Relaxed surfaces of YTh2 (P-3m1)

Miller indices refer to the conventional cell with roughly a = 3.6 Å, c = 8.7 Å. A slab's termination, or an adsorbate's site, needn't be the most stable one. Unless it was free, the lattice is the bulk crystal's, which may come from another functional.

A (0001) slab (2 Th and 1 Y atoms), relaxed in RPBE with the first atom held:
3
Lattice="3.6192 0 0 -1.8096 3.1343 0 0 0 21.4607" pbc="T T F"
Th 1.81 1.045 10.66
Th 0 2.09 7.845
Y 0 0 13.444

A (0001) slab with OH added as an adsorbate (1 H, 1 O, 6 Th and 3 Y atoms), relaxed in RPBE with the first 6 atoms held:
11
Lattice="0 6.2686 0 -5.4287 3.1343 0 0 0 21.4607" pbc="T T F"
Th -3.619 2.09 6.595
Th 0 2.09 6.595
Th -1.81 5.224 6.595
Th -1.81 1.045 9.41
Th -3.619 4.179 9.41
Th 0 4.179 9.41
Y -0.004 0.063 12.242
Y -1.759 3.102 12.243
Y -3.678 6.236 12.243
O -0.005 2.087 13.494
H -0.007 2.088 14.467

A (0001) slab with OH added as an adsorbate (1 H, 1 O, 6 Th and 3 Y atoms), relaxed in RPBE with the first 6 atoms held:
11
Lattice="0 6.2686 0 -5.4287 3.1343 0 0 0 21.4607" pbc="T T F"
Th -3.619 2.09 6.595
Th 0 2.09 6.595
Th -1.81 5.224 6.595
Th -1.81 1.045 9.41
Th -3.619 4.179 9.41
Th 0 4.179 9.41
Y -1.81 3.037 12.268
Y -3.536 6.314 12.264
Y -0.085 6.315 12.264
O -1.811 7.307 13.594
H -1.812 7.312 14.567
